Relaxed structures: P-6m2 NbN(10-11) on I41/amd NbBO4(100)

6 cells of NbN(10-11) on 2 of NbBO4(100), with [4-51-3] along [01-1]; the film is strained by +0.9% and −0.6% in the plane and +0.0% along its normal. The learned potential PET-MAD placed the film on the substrate, for up to three pairs of terminations. DFT then relaxed up to 6 Å on each side of the interface, with the rest of the substrate held and the rest of the film rigid, and the same atoms of each slab alone.

The interface (24 B, 42 N, 66 Nb and 96 O atoms), relaxed in r2SCAN+rVV10:
228
Lattice="5.4821 6.2162 0 -5.4821 6.2162 0 0 0 44.8" pbc="T T F"
O -1.083 3.107 6.912
O -0.287 6.216 6.912
O 5.195 6.216 6.912
O -1.083 9.323 6.912
O 0.99 2.02 7.861
B -0.021 3.105 7.88
O 0.988 4.192 7.859
O -2.359 5.128 7.859
O 3.123 5.128 7.859
B -1.349 6.214 7.881
B 4.133 6.214 7.881
O -2.359 7.301 7.862
O 3.123 7.301 7.862
O 0.99 8.236 7.861
B -0.021 9.321 7.88
O 0.988 10.409 7.859
Nb -2.653 3.107 8.035
Nb -4.199 6.213 8.034
Nb 1.283 6.213 8.034
Nb -2.653 9.323 8.035
O -0.903 3.106 9.139
O -0.467 6.214 9.137
O 5.015 6.214 9.137
O -0.903 9.322 9.139
O 2.346 3.109 9.994
O -3.714 6.215 9.994
O 1.768 6.215 9.994
O 2.346 9.325 9.994
O 0.425 1.996 11.121
Nb -1.359 3.108 11.113
B 1.376 3.107 11.116
O 0.425 4.22 11.121
O -1.794 5.104 11.121
O 3.688 5.104 11.121
B -2.746 6.215 11.116
Nb -0.011 6.216 11.112
B 2.736 6.215 11.116
Nb 5.471 6.216 11.112
O -1.794 7.328 11.12
O 3.688 7.328 11.12
O 0.425 8.212 11.121
Nb -1.359 9.324 11.113
B 1.376 9.323 11.116
O 0.425 10.436 11.121
O 2.329 3.108 12.223
O -3.7 6.216 12.223
O 1.783 6.216 12.223
O 2.329 9.324 12.223
O -0.958 3.108 13.109
O -0.412 6.216 13.109
O 5.07 6.216 13.109
O -0.958 9.324 13.109
O 0.958 1.997 14.22
Nb -2.741 3.108 14.22
B 0 3.108 14.22
Nb 2.741 3.108 14.22
O 0.958 4.219 14.22
O -2.329 5.105 14.22
O 3.153 5.105 14.22
Nb -4.112 6.216 14.22
B -1.371 6.216 14.22
Nb 1.371 6.216 14.22
B 4.112 6.216 14.22
O -2.329 7.327 14.22
O 3.153 7.327 14.22
O 0.958 8.213 14.22
B 0 9.324 14.22
O 0.958 10.435 14.22
O -0.958 3.108 15.332
O -0.412 6.216 15.332
O 5.07 6.216 15.332
O -0.958 9.324 15.332
O 2.329 3.108 16.217
O -3.7 6.216 16.217
O 1.783 6.216 16.217
O 2.329 9.324 16.217
Nb 0 0 17.328
O 0.412 1.997 17.328
Nb -1.37 3.108 17.328
B 1.37 3.108 17.328
O 0.412 4.219 17.328
O -1.783 5.105 17.328
O 3.7 5.105 17.328
B -2.741 6.216 17.328
Nb 0 6.216 17.328
B 2.741 6.216 17.328
O -1.783 7.327 17.328
O 3.7 7.327 17.328
O 0.412 8.213 17.328
Nb -1.371 9.324 17.328
B 1.371 9.324 17.328
O 0.412 10.435 17.328
O 2.329 3.108 18.439
O -3.7 6.216 18.439
O 1.783 6.216 18.439
O 2.329 9.324 18.439
O -0.958 3.108 19.325
O -0.412 6.216 19.325
O 5.07 6.216 19.325
O -0.958 9.324 19.325
O 0.964 1.991 20.418
B 0.001 3.085 20.434
Nb 2.741 3.117 20.423
O 0.946 4.217 20.441
O -2.33 5.104 20.446
O 3.147 5.106 20.416
B -1.385 6.223 20.42
Nb 1.375 6.217 20.428
O -2.34 7.331 20.448
O 3.162 7.323 20.429
O 0.958 8.218 20.449
B 0.007 9.347 20.425
Nb 2.746 9.313 20.437
O 0.977 10.434 20.398
Nb -4.124 6.209 20.458
B 4.126 6.203 20.453
O -0.457 6.226 21.535
O -0.932 9.412 21.53
O -0.94 3.03 21.555
O 5.075 6.178 21.57
O 2.26 3.114 22.427
O 1.857 6.261 22.402
O -3.692 6.147 22.525
O 2.304 9.384 22.462
Nb -1.426 3.149 23.547
B 1.347 3.221 23.528
O 0.355 4.262 23.495
Nb 0.012 6.256 23.476
O 0.352 8.228 23.504
Nb -1.461 9.31 23.499
O 3.682 5.106 23.613
B -2.779 6.226 23.631
B 2.74 6.21 23.57
O -1.878 7.359 23.613
B 1.376 9.253 23.62
Nb -5.425 6.23 23.686
O 0.479 2.063 23.84
O 3.766 7.287 23.801
O -1.773 5.146 23.911
O 0.508 10.403 23.909
O 1.661 6.277 24.584
O 2.239 3.395 24.711
O 2.356 9.023 24.663
O -3.635 6.195 24.821
Nb 0.828 2.798 26.241
Nb 3.557 8.12 26.245
Nb 0.805 11.125 26.208
Nb -1.865 5.946 26.254
Nb 0.879 6.959 26.312
Nb -1.909 10.126 26.274
N 0.028 0.811 26.648
N 0.083 4.901 26.678
N 2.854 5.923 26.735
N -2.639 7.981 26.708
N 0.072 9.056 26.675
N -2.63 3.93 26.776
Nb -1.113 3.953 28.194
Nb 1.622 4.969 28.191
Nb 4.362 6.029 28.177
Nb -3.864 7.047 28.164
Nb -1.127 8.088 28.174
Nb 1.611 9.148 28.174
N 0.841 2.895 28.464
N -1.899 6.022 28.477
N 0.835 7.041 28.502
N 3.573 8.106 28.476
N -1.892 10.157 28.512
N 0.822 11.211 28.474
Nb -0.355 1.929 30.09
Nb 2.387 2.959 30.089
Nb -3.105 5.041 30.09
Nb -0.355 6.073 30.096
Nb 2.383 7.113 30.088
Nb -0.356 10.22 30.093
N -1.143 4.008 30.408
N 1.599 5.044 30.409
N 4.338 6.085 30.407
N -3.885 7.115 30.402
N -1.143 8.151 30.406
N 1.599 9.191 30.407
Nb -2.334 3.019 31.996
Nb 0.407 4.055 31.996
Nb 3.148 5.091 31.996
Nb -5.075 6.127 31.996
Nb -2.334 7.163 31.996
Nb 0.407 8.199 31.996
N -0.379 1.991 32.314
N 2.362 3.027 32.314
N -3.12 5.099 32.314
N -0.379 6.135 32.314
N 2.362 7.171 32.314
N -0.379 10.279 32.314
Nb 1.173 2.03 33.903
Nb -1.569 5.138 33.903
Nb 1.173 6.174 33.903
Nb 3.914 7.21 33.903
Nb -1.569 9.282 33.903
Nb 1.173 10.318 33.903
N -2.357 3.081 34.215
N 0.384 4.117 34.215
N 3.126 5.153 34.215
N -5.098 6.189 34.215
N -2.357 7.225 34.215
N 0.384 8.261 34.215
Nb -0.807 3.126 35.827
Nb 1.934 4.162 35.827
Nb -3.548 6.234 35.827
Nb -0.807 7.27 35.827
Nb 1.934 8.306 35.827
Nb -0.807 11.414 35.827
N 1.152 2.086 36.124
N -1.589 5.194 36.124
N 1.152 6.23 36.124
N 3.893 7.266 36.124
N -1.589 9.338 36.124
N 1.152 10.374 36.124
Nb -0.02 1.051 37.702
Nb -2.761 4.159 37.702
Nb -0.02 5.195 37.702
Nb 2.721 6.231 37.702
Nb -2.761 8.303 37.702
Nb -0.02 9.339 37.702
N -0.865 3.283 37.947
N 1.876 4.319 37.947
N 4.617 5.355 37.947
N -3.606 6.391 37.947
N -0.865 7.427 37.947
N 1.876 8.463 37.947

The strained slab of P-6m2 NbN(10-11) alone (42 N and 42 Nb atoms), relaxed in r2SCAN+rVV10:
84
Lattice="5.4821 6.2162 0 -5.4821 6.2162 0 0 0 25.6" pbc="T T F"
Nb 0.853 2.859 6.966
Nb -1.888 5.967 6.966
Nb 0.853 7.003 6.966
Nb 3.594 8.039 6.966
Nb -1.888 10.111 6.966
Nb 0.853 11.147 6.966
N 0.083 0.749 7.295
N -2.658 3.857 7.295
N 0.083 4.893 7.295
N 2.824 5.929 7.295
N -2.658 8.001 7.295
N 0.083 9.037 7.295
Nb -1.123 3.94 8.828
Nb 1.618 4.976 8.828
Nb 4.359 6.012 8.828
Nb -3.864 7.048 8.828
Nb -1.123 8.084 8.828
Nb 1.618 9.12 8.828
N 0.837 2.9 9.123
N -1.904 6.008 9.123
N 0.837 7.044 9.123
N 3.578 8.08 9.123
N -1.904 10.152 9.123
N 0.837 11.188 9.123
Nb -0.363 1.93 10.744
Nb 2.378 2.966 10.744
Nb -3.105 5.038 10.744
Nb -0.364 6.074 10.744
Nb 2.378 7.11 10.744
Nb -0.363 10.218 10.744
N -1.149 4.006 11.055
N 1.592 5.042 11.055
N 4.333 6.078 11.055
N -3.89 7.114 11.055
N -1.149 8.15 11.055
N 1.592 9.186 11.055
Nb -2.34 3.016 12.648
Nb 0.401 4.052 12.648
Nb 3.142 5.088 12.648
Nb -5.081 6.124 12.648
Nb -2.34 7.16 12.648
Nb 0.401 8.196 12.648
N -0.385 1.988 12.966
N 2.356 3.024 12.966
N -3.126 5.096 12.966
N -0.385 6.132 12.966
N 2.356 7.168 12.966
N -0.385 10.276 12.966
Nb 1.167 2.026 14.555
Nb -1.575 5.135 14.555
Nb 1.167 6.17 14.555
Nb 3.908 7.207 14.555
Nb -1.575 9.279 14.555
Nb 1.167 10.315 14.555
N -2.363 3.077 14.866
N 0.378 4.113 14.866
N 3.12 5.149 14.866
N -5.104 6.185 14.866
N -2.363 7.221 14.866
N 0.379 8.258 14.866
Nb -0.813 3.122 16.479
Nb 1.928 4.158 16.479
Nb -3.554 6.23 16.479
Nb -0.813 7.266 16.479
Nb 1.928 8.302 16.479
Nb -0.813 11.411 16.479
N 1.146 2.082 16.776
N -1.595 5.19 16.776
N 1.146 6.226 16.776
N 3.887 7.262 16.776
N -1.595 9.335 16.776
N 1.146 10.37 16.776
Nb -0.026 1.047 18.354
Nb -2.767 4.155 18.354
Nb -0.026 5.191 18.354
Nb 2.715 6.227 18.354
Nb -2.767 8.3 18.354
Nb -0.026 9.336 18.354
N -0.871 3.28 18.599
N 1.87 4.316 18.599
N 4.611 5.352 18.599
N -3.612 6.388 18.599
N -0.871 7.424 18.599
N 1.87 8.46 18.599
